Relaxed structures: Fm-3m NaCl(100) on I-42d SiO2(001)

8 cells of NaCl(100) on 5 of SiO2(001), with [010] along [120]; the film is strained by −1.6% and −1.6% in the plane and +0.9% along its normal. The learned potential PET-MAD placed the film on the substrate, for up to three pairs of terminations. DFT then relaxed up to 6 Å on each side of the interface, with the rest of the substrate held and the rest of the film rigid, and the same atoms of each slab alone.

The interface (56 Cl, 56 Na, 100 O and 50 Si atoms), relaxed in r2SCAN+rVV10:
262
Lattice="4.8856 9.7713 0 -9.7713 4.8856 0 0 0 50.4" pbc="T T F"
O -2.706 3.161 6.523
O -7.592 8.046 6.523
O -2.706 8.046 6.523
O 2.179 8.046 6.523
O -2.706 12.932 6.523
Si -7.086 4.274 7.41
Si -2.2 4.274 7.41
Si -7.086 9.159 7.41
Si -2.2 9.159 7.41
Si 2.685 9.16 7.41
O -5.567 4.529 7.825
O -0.682 4.529 7.825
O -5.567 9.415 7.825
O -0.682 9.415 7.825
O 4.204 9.415 7.825
O -7.985 5.303 8.27
O -3.099 5.303 8.27
O 1.787 5.303 8.27
O -3.099 10.188 8.27
O 1.787 10.188 8.27
Si -9.439 5.085 8.949
Si -4.553 5.085 8.949
Si 0.332 5.085 8.949
Si -4.553 9.971 8.949
Si 0.332 9.971 8.949
O -0.257 1.563 9.564
O -5.143 6.449 9.564
O -0.258 6.449 9.564
O -5.143 11.335 9.564
O -0.258 11.335 9.564
O -4.333 3.999 10.124
O 0.553 3.999 10.124
O -4.333 8.884 10.124
O 0.553 8.884 10.124
O -4.333 13.77 10.124
Si -4.828 2.606 10.757
Si 0.057 2.606 10.757
Si -4.828 7.492 10.757
Si 0.057 7.492 10.757
Si -4.828 12.377 10.757
O -1.257 2.931 11.625
O -6.142 7.817 11.625
O -1.257 7.817 11.625
O 3.629 7.817 11.625
O -1.257 12.702 11.625
O -3.687 1.95 11.688
O -8.572 6.836 11.688
O -3.687 6.836 11.688
O 1.199 6.835 11.688
O -3.687 11.721 11.688
Si -2.443 2.443 12.591
Si -7.329 7.329 12.591
Si -2.443 7.329 12.591
Si 2.443 7.329 12.591
Si -2.443 12.214 12.591
O -1.916 1.221 13.503
O -2.97 3.664 13.503
O -6.801 6.107 13.503
O -1.916 6.107 13.503
O 2.97 6.107 13.503
O -7.856 8.55 13.503
O -2.97 8.55 13.503
O 1.916 8.55 13.503
O -1.916 10.993 13.503
O -2.97 13.436 13.503
Si -7.329 4.886 14.415
Si -2.443 4.886 14.415
Si 2.443 4.886 14.415
Si -2.443 9.771 14.415
Si 2.443 9.771 14.415
O -6.107 4.359 15.327
O -1.221 4.359 15.327
O -8.55 5.413 15.327
O -3.664 5.413 15.327
O 1.221 5.413 15.327
O -6.107 9.244 15.327
O -1.221 9.244 15.327
O 3.664 9.244 15.327
O -3.664 10.299 15.327
O 1.221 10.299 15.327
Si 0 0 16.24
Si -4.886 4.886 16.24
Si 0 4.886 16.24
Si -4.886 9.771 16.24
Si 0 9.771 16.24
O -0.527 1.221 17.152
O -4.359 3.664 17.152
O 0.527 3.664 17.152
O -5.413 6.107 17.152
O -0.527 6.107 17.152
O -4.359 8.55 17.152
O 0.527 8.55 17.152
O -5.413 10.993 17.152
O -0.527 10.993 17.152
O -4.359 13.435 17.152
Si -4.886 2.443 18.064
Si 0 2.443 18.064
Si -4.886 7.329 18.064
Si 0 7.329 18.064
Si -4.886 12.214 18.064
O -3.632 11.559 18.836
O -1.25 2.972 18.942
O 1.272 6.873 18.938
O -1.236 12.783 18.923
O -3.679 1.901 18.978
O -6.126 7.759 19.02
O 3.715 7.921 18.99
O -8.594 6.872 19.064
O -3.681 6.93 19.071
O -1.187 7.688 19.093
Si -2.458 12.143 19.761
Si -2.404 2.326 19.861
Si 2.504 7.323 19.865
Si -7.326 7.274 19.976
Si -2.435 7.291 20.041
O -1.836 1.025 20.626
O -6.745 10.855 20.553
O -3.161 13.347 20.573
O -1.845 10.977 20.668
O -2.861 3.43 20.939
O -6.976 5.981 20.885
O -2.23 5.977 20.981
O -7.657 8.439 21.045
O 2.085 8.386 20.995
O -2.617 8.493 21.082
Si -7.557 4.678 21.624
Si 2.451 4.999 21.686
Si 2.313 9.82 21.702
Si -2.433 9.945 21.78
Si -2.602 4.7 21.872
O 0.919 10.447 22.135
O 0.959 5.509 22.201
O -3.91 10.388 22.18
O -6.379 4.05 22.506
O -8.82 4.962 22.599
O -3.894 4.807 22.843
O -1.349 4.438 22.889
O -6.322 9.875 22.921
O 3.279 9.72 23.012
O -1.45 9.991 23.049
O -5.232 12.334 23.071
Si 0.129 4.766 23.342
Si -5.099 13.883 23.349
Si -4.967 10.716 23.373
Si -5.107 3.922 23.456
Si 0.036 10.513 23.53
O 0.018 12.17 23.795
O 0.751 4.254 24.633
O 0.609 9.734 24.741
O -4.562 10.382 24.828
Cl -5.584 4.937 25.221
Cl -4.662 14.179 25.36
Na -8.226 7.242 25.565
Na -3.921 8.44 25.823
Na 2.429 10.184 26.019
Cl -1.771 6.536 26.313
Na -0.338 8.976 26.663
Na 0.793 5.172 26.824
Na -5.363 11 26.832
Cl 2.114 7.586 26.918
Cl -0.607 2.56 27.011
Cl -6.448 8.501 26.98
Na -2.674 4.173 27.123
Na -1.709 12.587 27.076
Cl 0.71 11.81 27.185
Cl -2.694 10.246 27.253
Cl 0.742 5.261 29.676
Na 2.014 7.722 29.709
Na -6.55 8.881 29.737
Cl -5.31 11.392 29.725
Na -0.446 2.775 29.764
Cl -2.89 4.178 29.825
Cl -7.79 6.449 29.835
Na -1.649 6.599 29.813
Cl -0.396 8.963 29.785
Na 0.79 11.425 29.838
Cl -1.719 12.75 29.793
Cl -4.086 7.728 29.86
Na -2.861 10.154 29.882
Cl 3.187 10.155 29.866
Na -5.339 5.388 29.971
Na -4.203 13.874 29.97
Cl -0.449 2.858 32.632
Na -2.892 4.08 32.632
Cl -5.335 5.301 32.632
Na 0.773 5.301 32.632
Na -7.777 6.522 32.632
Cl -1.67 6.522 32.632
Na -4.113 7.744 32.632
Cl 1.994 7.744 32.632
Cl -6.556 8.965 32.632
Na -0.449 8.965 32.632
Cl -2.892 10.187 32.632
Na 3.215 10.187 32.632
Na -5.335 11.408 32.632
Cl 0.773 11.408 32.632
Na -1.67 12.629 32.632
Cl -4.113 13.851 32.632
Na -0.449 2.858 35.432
Cl -2.892 4.08 35.432
Na -5.335 5.301 35.432
Cl 0.773 5.301 35.432
Cl -7.777 6.522 35.432
Na -1.67 6.522 35.432
Cl -4.113 7.744 35.432
Na 1.994 7.744 35.432
Na -6.556 8.965 35.432
Cl -0.449 8.965 35.432
Na -2.892 10.187 35.432
Cl 3.215 10.187 35.432
Cl -5.335 11.408 35.432
Na 0.773 11.408 35.432
Cl -1.67 12.629 35.432
Na -4.113 13.851 35.432
Cl -0.449 2.858 38.232
Na -2.892 4.08 38.232
Cl -5.335 5.301 38.232
Na 0.773 5.301 38.232
Na -7.777 6.522 38.232
Cl -1.67 6.522 38.232
Na -4.113 7.744 38.232
Cl 1.994 7.744 38.232
Cl -6.556 8.965 38.232
Na -0.449 8.965 38.232
Cl -2.892 10.187 38.232
Na 3.215 10.187 38.232
Na -5.335 11.408 38.232
Cl 0.773 11.408 38.232
Na -1.67 12.629 38.232
Cl -4.113 13.851 38.232
Na -0.438 2.863 41.048
Cl -2.887 4.08 41.018
Na -5.323 5.305 41.048
Cl 0.777 5.301 41.018
Cl -7.773 6.523 41.018
Na -1.659 6.527 41.048
Cl -4.109 7.744 41.018
Na 2.005 7.748 41.048
Na -6.545 8.97 41.048
Cl -0.444 8.966 41.018
Na -2.88 10.191 41.048
Cl 3.22 10.187 41.018
Cl -5.33 11.408 41.018
Na 0.784 11.412 41.048
Cl -1.666 12.63 41.018
Na -4.102 13.855 41.048
Na -2.887 4.079 43.773
Na 0.778 5.3 43.773
Na -7.772 6.522 43.773
Na -4.108 7.743 43.773
Na -0.444 8.964 43.773
Na 3.221 10.186 43.773
Na -5.329 11.407 43.773
Na -1.665 12.629 43.773
Cl -0.445 2.856 43.886
Cl -5.33 5.299 43.886
Cl -1.666 6.521 43.886
Cl 1.998 7.742 43.886
Cl -6.552 8.963 43.886
Cl -2.887 10.185 43.886
Cl 0.777 11.406 43.886
Cl -4.109 13.849 43.886

The strained slab of Fm-3m NaCl(100) alone (56 Cl and 56 Na atoms), relaxed in r2SCAN+rVV10:
112
Lattice="4.8856 9.7713 0 -9.7713 4.8856 0 0 0 30.24" pbc="T T F"
Cl -0.449 2.873 6.672
Cl -5.336 5.317 6.672
Cl -1.672 6.536 6.671
Cl 1.992 7.759 6.67
Cl -6.557 8.98 6.67
Cl -2.892 10.201 6.67
Cl 0.772 11.425 6.673
Cl -4.115 13.866 6.669
Na -2.891 4.093 6.786
Na 0.772 5.315 6.787
Na -7.777 6.537 6.787
Na -4.113 7.758 6.787
Na -0.449 8.98 6.784
Na 3.216 10.203 6.786
Na -5.333 11.422 6.786
Na -1.67 12.645 6.786
Na -0.453 2.873 9.495
Cl -2.897 4.097 9.532
Na -5.338 5.318 9.498
Cl 0.769 5.316 9.533
Cl -7.782 6.537 9.531
Na -1.675 6.538 9.498
Cl -4.118 7.762 9.532
Na 1.992 7.759 9.494
Na -6.56 8.979 9.494
Cl -0.453 8.98 9.531
Na -2.893 10.203 9.498
Cl 3.21 10.203 9.531
Cl -5.338 11.424 9.531
Na 0.768 11.424 9.494
Cl -1.676 12.645 9.532
Na -4.118 13.867 9.495
Cl -0.455 2.874 12.317
Na -2.898 4.096 12.317
Cl -5.341 5.317 12.317
Na 0.767 5.317 12.317
Na -7.783 6.538 12.317
Cl -1.676 6.539 12.317
Na -4.119 7.76 12.317
Cl 1.988 7.76 12.317
Cl -6.562 8.981 12.317
Na -0.455 8.981 12.317
Cl -2.898 10.203 12.317
Na 3.209 10.203 12.317
Na -5.34 11.424 12.317
Cl 0.767 11.424 12.317
Na -1.676 12.646 12.317
Cl -4.119 13.867 12.317
Na -0.455 2.874 15.117
Cl -2.898 4.096 15.117
Na -5.341 5.317 15.117
Cl 0.767 5.317 15.117
Cl -7.783 6.538 15.117
Na -1.676 6.539 15.117
Cl -4.119 7.76 15.117
Na 1.988 7.76 15.117
Na -6.562 8.981 15.117
Cl -0.455 8.981 15.117
Na -2.898 10.203 15.117
Cl 3.209 10.203 15.117
Cl -5.34 11.424 15.117
Na 0.767 11.424 15.117
Cl -1.676 12.646 15.117
Na -4.119 13.867 15.117
Cl -0.455 2.874 17.917
Na -2.898 4.096 17.917
Cl -5.341 5.317 17.917
Na 0.767 5.317 17.917
Na -7.783 6.538 17.917
Cl -1.676 6.539 17.917
Na -4.119 7.76 17.917
Cl 1.988 7.76 17.917
Cl -6.562 8.981 17.917
Na -0.455 8.981 17.917
Cl -2.898 10.203 17.917
Na 3.209 10.203 17.917
Na -5.34 11.424 17.917
Cl 0.767 11.424 17.917
Na -1.676 12.646 17.917
Cl -4.119 13.867 17.917
Na -0.443 2.879 20.733
Cl -2.893 4.096 20.703
Na -5.329 5.322 20.733
Cl 0.771 5.317 20.703
Cl -7.779 6.539 20.703
Na -1.665 6.543 20.733
Cl -4.115 7.76 20.703
Na 1.999 7.764 20.733
Na -6.55 8.986 20.733
Cl -0.45 8.982 20.703
Na -2.886 10.207 20.733
Cl 3.214 10.203 20.703
Cl -5.336 11.425 20.703
Na 0.778 11.429 20.733
Cl -1.672 12.646 20.703
Na -4.108 13.871 20.733
Na -2.893 4.095 23.458
Na 0.772 5.316 23.458
Na -7.778 6.538 23.458
Na -4.114 7.759 23.458
Na -0.45 8.98 23.458
Na 3.215 10.202 23.458
Na -5.335 11.423 23.458
Na -1.671 12.645 23.458
Cl -0.451 2.873 23.571
Cl -5.336 5.315 23.571
Cl -1.672 6.537 23.571
Cl 1.992 7.758 23.571
Cl -6.558 8.98 23.571
Cl -2.893 10.201 23.571
Cl 0.771 11.422 23.571
Cl -4.115 13.865 23.571
